Relaxed crystal structures

PmScSiO5 (P4/nmm), relaxed in r2SCAN:
{"group": "P4/nmm", "origin": 2, "cell": {"a": 5.131, "c": 6.666}, "sites": [["Pm", "2a", 0.75, 0.25, 0], ["Sc", "2b", 0.75, 0.25, 0.5], ["Si", "2c", 0.25, 0.25, 0.2595], ["O", "2c", 0.25, 0.25, 0.0093], ["O", "8j", 0.0179, 0.0179, 0.3024]]}

PmScSiO5 (C2/c), relaxed in r2SCAN:
{"group": "C2/c", "cell": {"a": 14.151, "b": 6.657, "c": 10.387, "beta": 122.28}, "sites": [["Pm", "8f", 0.5385, 0.7555, 0.4644], ["Sc", "8f", 0.1399, 0.3753, 0.8382], ["Si", "8f", 0.3132, 0.5864, 0.1912], ["O", "8f", 0.4124, 0.4952, 0.3514], ["O", "8f", 0.3684, 0.7962, 0.1739], ["O", "8f", 0.2022, 0.6327, 0.193], ["O", "8f", 0.2913, 0.425, 0.0595], ["O", "8f", 0.0205, 0.3995, 0.8889]]}

PmScSiO5 (P21/c), relaxed in r2SCAN:
{"group": "P2_1/c", "cell": {"a": 9.025, "b": 6.957, "c": 6.546, "beta": 108.22}, "sites": [["Pm", "4e", 0.123, 0.1333, 0.4099], ["Sc", "4e", 0.5116, 0.6511, 0.1905], ["Si", "4e", 0.2157, 0.5854, 0.4577], ["O", "4e", 0.2516, 0.4292, 0.6562], ["O", "4e", 0.1266, 0.448, 0.2561], ["O", "4e", 0.3823, 0.6644, 0.4474], ["O", "4e", 0.0949, 0.7504, 0.4696], ["O", "4e", 0.403, 0.3964, 0.0873]]}

PmScSiO5 (P21/c), relaxed in r2SCAN:
{"group": "P2_1/n", "cell": {"a": 7.536, "b": 11.217, "c": 5.345, "beta": 108.7}, "sites": [["Pm", "4e", 0.1854, 0.11, 0.1217], ["Sc", "4e", 0.816, 0.0825, 0.3732], ["Si", "4e", 0.0264, 0.3551, 0.2266], ["O", "4e", 0.9745, 0.226, 0.3259], ["O", "4e", 0.1345, 0.3153, 1.0147], ["O", "4e", 0.1633, 0.4336, 0.4653], ["O", "4e", 0.8384, 0.4292, 0.0732], ["O", "4e", 0.0072, 0.9724, 0.2598]]}

PmScSiO5 (C2/c), relaxed in r2SCAN:
{"group": "C2/c", "cell": {"a": 6.67, "b": 9.067, "c": 7.068, "beta": 111.3}, "sites": [["Pm", "4e", 0, 0.1658, 0.25], ["Sc", "4b", 0.5, 0, 0.5], ["Si", "4e", 0, 0.178, 0.75], ["O", "4e", 0.5, 0.0916, 0.75], ["O", "8f", 0.1663, 0.0674, 0.9185], ["O", "8f", 0.3864, 0.2177, 0.3722]]}

PmScSiO5 (P-1), relaxed in r2SCAN:
{"group": "P-1", "cell": {"a": 5.53, "b": 5.69, "c": 7.161, "alpha": 103.98, "beta": 100.84, "gamma": 107.41}, "sites": [["Pm", "2i", 0.3508, 0.6838, 0.212], ["Sc", "1a", 0, 0, 0], ["Sc", "1b", 0, 0, 0.5], ["Si", "2i", 0.3124, 0.6703, 0.7468], ["O", "2i", 0.0811, 0.6577, 0.8639], ["O", "2i", 0.0997, 0.9192, 0.2476], ["O", "2i", 0.2804, 0.3881, 0.6027], ["O", "2i", 0.3195, 0.8792, 0.6252], ["O", "2i", 0.4185, 0.2536, 0.0665]]}

PmScSiO5 (P212121), relaxed in r2SCAN:
{"group": "P2_12_12_1", "cell": {"a": 6.998, "b": 6.245, "c": 8.98}, "sites": [["Pm", "4a", 0.4947, 0.757, 0.0988], ["Sc", "4a", 0.9943, -0.0079, 0.2536], ["Si", "4a", 0.3414, 0.2859, 0.0498], ["O", "4a", 0.178, 0.2324, 0.1764], ["O", "4a", 0.5089, 0.386, 0.1569], ["O", "4a", 0.3032, 0.4832, 0.9322], ["O", "4a", 0.3891, 0.0601, 0.9681], ["O", "4a", 0.8585, 0.2556, 0.3571]]}

CaScSiO4F (P212121), relaxed in r2SCAN:
{"group": "P2_12_12_1", "cell": {"a": 7.159, "b": 6.061, "c": 8.871}, "sites": [["Ca", "4a", 0.5688, 0.7411, 0.1079], ["Sc", "4a", 0.9914, -0.0042, 0.2587], ["Si", "4a", 0.3561, 0.2737, 0.0532], ["O", "4a", 0.1778, 0.2314, 0.1754], ["O", "4a", 0.5156, 0.3673, 0.1643], ["O", "4a", 0.3227, 0.4742, 0.9305], ["O", "4a", 0.3949, 0.0344, 0.9719], ["F", "4a", 0.8541, 0.26, 0.3484]]}

PmScSiO5 (C2/c), relaxed in r2SCAN:
{"group": "C2/c", "cell": {"a": 17.807, "b": 7.222, "c": 6.381, "beta": 106.71}, "sites": [["Pm", "8f", 0.8136, 0.8908, 0.3763], ["Sc", "4e", 0, 0.3727, 0.25], ["Sc", "4e", 0, 0.9353, 0.25], ["Si", "8f", 0.8522, 0.3277, 0.447], ["O", "8f", 0.8823, 0.1529, 0.615], ["O", "8f", 0.8141, 0.2143, 0.2185], ["O", "8f", 0.9263, 0.4559, 0.446], ["O", "8f", 0.7807, 0.439, 0.494], ["O", "8f", 0.9612, 0.1536, 0.04]]}

PmScSiO5 (C2/c), relaxed in r2SCAN:
{"group": "C2/c", "cell": {"a": 13.414, "b": 6.808, "c": 10.902, "beta": 121.16}, "sites": [["Sc", "8f", 0.5392, 0.775, 0.4876], ["Pm", "8f", 0.1642, 0.419, 0.8426], ["Si", "8f", 0.3279, 0.598, 0.1918], ["O", "8f", 0.4103, 0.5666, 0.3651], ["O", "8f", 0.3811, 0.7591, 0.1324], ["O", "8f", 0.2062, 0.6937, 0.167], ["O", "8f", 0.3013, 0.4046, 0.0941], ["O", "8f", 0.0099, 0.4333, 0.8925]]}

PmScSiO5 (P-1), relaxed in r2SCAN:
{"group": "P-1", "cell": {"a": 7.647, "b": 6.839, "c": 5.226, "alpha": 95.53, "beta": 114.26, "gamma": 54.73}, "sites": [["Pm", "2i", 0.0033, 0.2582, 0.0774], ["Sc", "2i", 0.7126, 0.1379, 0.3021], ["Si", "2i", 0.3644, 0.3092, 0.6297], ["O", "2i", 0.2869, 0.5608, 0.7527], ["O", "2i", 0.3403, 0.3466, 0.3045], ["O", "2i", 0.63, 0.1052, 0.87], ["O", "2i", 0.2038, 0.2158, 0.5997], ["O", "2i", 0.0461, 0.9455, 0.2848]]}

PmScSiO5 (Pbca), relaxed in r2SCAN:
{"group": "Pbca", "cell": {"a": 17.561, "b": 6.798, "c": 6.595}, "sites": [["Pm", "8c", 0.8165, 0.0993, 0.5845], ["Sc", "8c", 0.0068, 0.6595, 0.1798], ["Si", "8c", 0.8611, 0.5779, 0.5767], ["O", "8c", 0.8794, 0.4293, 0.7679], ["O", "8c", 0.8099, 0.4347, 0.4321], ["O", "8c", 0.9415, 0.6566, 0.4873], ["O", "8c", 0.806, 0.7546, 0.6467], ["O", "8c", 0.9532, 0.399, 0.1318]]}

LaScSiO5 (C2/c), relaxed in r2SCAN:
{"group": "C2/c", "cell": {"a": 14.206, "b": 6.723, "c": 10.646, "beta": 122.4}, "sites": [["La", "8f", 0.5415, 0.7546, 0.4668], ["Sc", "8f", 0.1408, 0.3771, 0.8385], ["Si", "8f", 0.3129, 0.5842, 0.1913], ["O", "8f", 0.414, 0.4914, 0.3455], ["O", "8f", 0.3633, 0.7959, 0.1719], ["O", "8f", 0.2048, 0.6263, 0.2002], ["O", "8f", 0.2885, 0.4249, 0.0607], ["O", "8f", 0.0201, 0.4005, 0.8855]]}

LaScSiO5 (P-1), relaxed in r2SCAN:
{"group": "P-1", "cell": {"a": 5.66, "b": 5.723, "c": 7.178, "alpha": 103.39, "beta": 101.62, "gamma": 107.1}, "sites": [["La", "2i", 0.3402, 0.6756, 0.2343], ["Sc", "1a", 0, 0, 0], ["Sc", "1b", 0, 0, 0.5], ["Si", "2i", 0.3154, 0.6761, 0.7465], ["O", "2i", 0.0983, 0.6727, 0.8687], ["O", "2i", 0.0888, 0.912, 0.2473], ["O", "2i", 0.2645, 0.3943, 0.5929], ["O", "2i", 0.3186, 0.8815, 0.6202], ["O", "2i", 0.4099, 0.2537, 0.0817]]}

PrScSiO5 (C2/c), relaxed in r2SCAN:
{"group": "C2/c", "cell": {"a": 14.199, "b": 6.698, "c": 10.531, "beta": 122.38}, "sites": [["Pr", "8f", 0.5397, 0.7546, 0.4641], ["Sc", "8f", 0.1399, 0.3747, 0.8375], ["Si", "8f", 0.3128, 0.5847, 0.1907], ["O", "8f", 0.413, 0.4904, 0.3465], ["O", "8f", 0.3662, 0.796, 0.1743], ["O", "8f", 0.2036, 0.6286, 0.1964], ["O", "8f", 0.2896, 0.4261, 0.0586], ["O", "8f", 0.0208, 0.399, 0.8871]]}

PrScSiO5 (P-1), relaxed in r2SCAN:
{"group": "P-1", "cell": {"a": 5.602, "b": 5.728, "c": 7.155, "alpha": 103.85, "beta": 100.91, "gamma": 107.47}, "sites": [["Pr", "2i", 0.348, 0.6805, 0.2202], ["Sc", "1a", 0, 0, 0], ["Sc", "1b", 0, 0, 0.5], ["Si", "2i", 0.3127, 0.6719, 0.7449], ["O", "2i", 0.088, 0.6643, 0.8647], ["O", "2i", 0.0911, 0.9162, 0.2464], ["O", "2i", 0.2726, 0.3901, 0.5971], ["O", "2i", 0.3193, 0.877, 0.6197], ["O", "2i", 0.4172, 0.2531, 0.073]]}

PmScSiO5 (C2/c), relaxed in r2SCAN+rVV10:
{"group": "C2/c", "cell": {"a": 14.114, "b": 6.622, "c": 10.352, "beta": 122.34}, "sites": [["Pm", "8f", 0.5386, 0.755, 0.4633], ["Sc", "8f", 0.1391, 0.3723, 0.8366], ["Si", "8f", 0.3135, 0.5863, 0.19], ["O", "8f", 0.4135, 0.4909, 0.3489], ["O", "8f", 0.3693, 0.798, 0.1755], ["O", "8f", 0.2025, 0.6318, 0.1924], ["O", "8f", 0.2919, 0.4271, 0.0563], ["O", "8f", 0.0209, 0.3986, 0.8898]]}

PmScSiO5 (P21/c), relaxed in r2SCAN+rVV10:
{"group": "P2_1/c", "cell": {"a": 9.004, "b": 6.924, "c": 6.532, "beta": 108.15}, "sites": [["Pm", "4e", 0.1232, 0.1322, 0.4105], ["Sc", "4e", 0.5119, 0.6517, 0.1914], ["Si", "4e", 0.2161, 0.5861, 0.4576], ["O", "4e", 0.2516, 0.4299, 0.6569], ["O", "4e", 0.1262, 0.4477, 0.2569], ["O", "4e", 0.3832, 0.664, 0.4463], ["O", "4e", 0.0962, 0.7531, 0.4702], ["O", "4e", 0.4024, 0.3965, 0.0877]]}

PmScSiO5 (P-1), relaxed in r2SCAN:
{"group": "P-1", "cell": {"a": 6.704, "b": 6.771, "c": 9.497, "alpha": 103.43, "beta": 109.46, "gamma": 90.26}, "sites": [["Pm", "2i", 0.1109, 0.2898, 0.3758], ["Pm", "2i", 0.2425, 0.1065, 0.972], ["Sc", "2i", 0.1988, 0.6364, 0.982], ["Sc", "2i", 0.439, 0.0302, 0.6607], ["Si", "2i", 0.0668, 0.793, 0.3289], ["Si", "2i", 0.4491, 0.5577, 0.737], ["O", "2i", 0.0171, 0.1746, 0.109], ["O", "2i", 0.0226, 0.6628, 0.1497], ["O", "2i", 0.0817, 0.6497, 0.4436], ["O", "2i", 0.1242, 0.0479, 0.6878], ["O", "2i", 0.2434, 0.6414, 0.7788], ["O", "2i", 0.2826, 0.9541, 0.401], ["O", "2i", 0.3745, 0.4442, 0.0961], ["O", "2i", 0.3967, 0.3297, 0.6252], ["O", "2i", 0.4316, 0.8771, 0.1056], ["O", "2i", 0.4572, 0.2666, 0.3224]]}

PmScSiO5 (P-1), relaxed in r2SCAN+rVV10:
{"group": "P-1", "cell": {"a": 6.681, "b": 6.749, "c": 9.476, "alpha": 103.5, "beta": 109.42, "gamma": 90.29}, "sites": [["Pm", "2i", 0.1117, 0.2894, 0.3759], ["Pm", "2i", 0.2428, 0.1058, 0.9709], ["Sc", "2i", 0.1984, 0.6361, 0.9818], ["Sc", "2i", 0.4379, 0.0283, 0.6601], ["Si", "2i", 0.0674, 0.7925, 0.3291], ["Si", "2i", 0.449, 0.5573, 0.7368], ["O", "2i", 0.0182, 0.1747, 0.109], ["O", "2i", 0.0223, 0.6615, 0.1495], ["O", "2i", 0.0831, 0.6495, 0.4445], ["O", "2i", 0.1237, 0.0474, 0.687], ["O", "2i", 0.2433, 0.6433, 0.7785], ["O", "2i", 0.2834, 0.9541, 0.4009], ["O", "2i", 0.375, 0.4441, 0.0957], ["O", "2i", 0.396, 0.3283, 0.6253], ["O", "2i", 0.432, 0.8777, 0.1058], ["O", "2i", 0.4567, 0.268, 0.3238]]}
